Relaxed surfaces of Nd2Rh2Al (Fdd2)

Miller indices refer to the conventional cell with roughly a = 10.2 Å, b = 14.9 Å, c = 5.7 Å. A slab's termination, or an adsorbate's site, needn't be the most stable one. Unless it was free, the lattice is the bulk crystal's, which may come from another functional.

A (111) slab (4 Al, 8 Nd and 8 Rh atoms), relaxed in RPBE with the first 5 atoms held:
20
Lattice="5.9927 0 0 1.3289 7.9561 0 0 0 24.3011" pbc="T T F"
Nd 3.135 0.208 11.371
Rh 6.095 1.36 11.812
Nd 4.591 4.054 11.772
Nd 1.595 6.229 12.489
Al 1.652 2.801 13.199
Nd 4.586 7.506 7.978
Al 4.392 4.196 8.609
Rh 4.407 1.863 9.444
Nd 1.451 3.112 9.535
Al 1.447 7.932 9.649
Rh 5.982 5.821 9.74
Rh 2.966 5.94 9.765
Rh 1.654 0.401 14.158
Nd 4.796 1.611 14.449
Rh 3.199 4.331 14.504
Rh 6.201 4.443 14.537
Al 4.666 6.426 14.499
Nd 1.769 6.537 16.061
Nd 1.895 2.501 16.301
Rh 3.422 0.132 16.354

A (111) slab (4 Al, 8 Nd and 8 Rh atoms), relaxed in RPBE with the first 11 atoms held:
20
Lattice="5.9927 0 0 1.3289 7.9561 0 0 0 24.3011" pbc="T T F"
Nd 4.586 7.506 6.728
Al 4.392 4.196 7.359
Rh 4.407 1.863 8.194
Nd 1.451 3.112 8.285
Al 1.447 7.932 8.399
Rh 5.982 5.821 8.49
Rh 2.966 5.94 8.515
Nd 3.135 0.208 10.121
Nd 4.591 4.054 10.522
Rh 6.095 1.36 10.562
Nd 1.595 6.229 11.239
Al 1.628 2.867 11.879
Rh 1.645 0.445 12.888
Nd 4.792 1.63 13.189
Rh 3.188 4.358 13.236
Al 4.649 6.456 13.243
Rh 6.183 4.472 13.273
Nd 1.764 6.573 14.802
Nd 1.882 2.53 15.017
Rh 3.413 0.161 15.093

A (111) slab with N added as an adsorbate (4 Al, 1 N, 8 Nd and 8 Rh atoms), relaxed in RPBE with the first 13 atoms held:
21
Lattice="5.9927 0 0 1.3289 7.9561 0 0 0 24.3011" pbc="T T F"
Rh 3.422 0.132 6.697
Nd 1.895 2.501 6.75
Nd 1.769 6.537 6.99
Rh 3.199 4.331 8.547
Rh 6.201 4.443 8.514
Nd 4.796 1.611 8.602
Al 4.666 6.426 8.552
Rh 1.654 0.401 8.893
Al 1.652 2.801 9.853
Nd 1.595 6.229 10.562
Rh 6.095 1.36 11.239
Nd 4.591 4.054 11.279
Nd 3.135 0.208 11.68
Rh 3.036 5.876 13.187
Rh 6.147 6.034 13.269
Al 0.407 0.18 13.499
Rh 4.539 1.984 13.614
Nd 1.54 3.188 13.567
N 2.183 0.933 13.897
Al 4.607 4.327 14.378
Nd 4.788 7.574 15.17

A (111) slab (4 Al, 8 Nd and 8 Rh atoms), relaxed in RPBE with the first 13 atoms held:
20
Lattice="5.9927 0 0 1.3289 7.9561 0 0 0 24.3011" pbc="T T F"
Rh 3.422 0.132 6.697
Nd 1.895 2.501 6.75
Nd 1.769 6.537 6.99
Rh 3.199 4.331 8.547
Rh 6.201 4.443 8.514
Nd 4.796 1.611 8.602
Al 4.666 6.426 8.552
Rh 1.654 0.401 8.893
Al 1.652 2.801 9.853
Nd 1.595 6.229 10.562
Rh 6.095 1.36 11.239
Nd 4.591 4.054 11.279
Nd 3.135 0.208 11.68
Rh 5.992 5.813 13.309
Rh 2.963 5.934 13.291
Al 1.441 7.929 13.404
Nd 1.442 3.108 13.519
Rh 4.4 1.858 13.6
Al 4.392 4.191 14.437
Nd 4.586 7.474 15.074
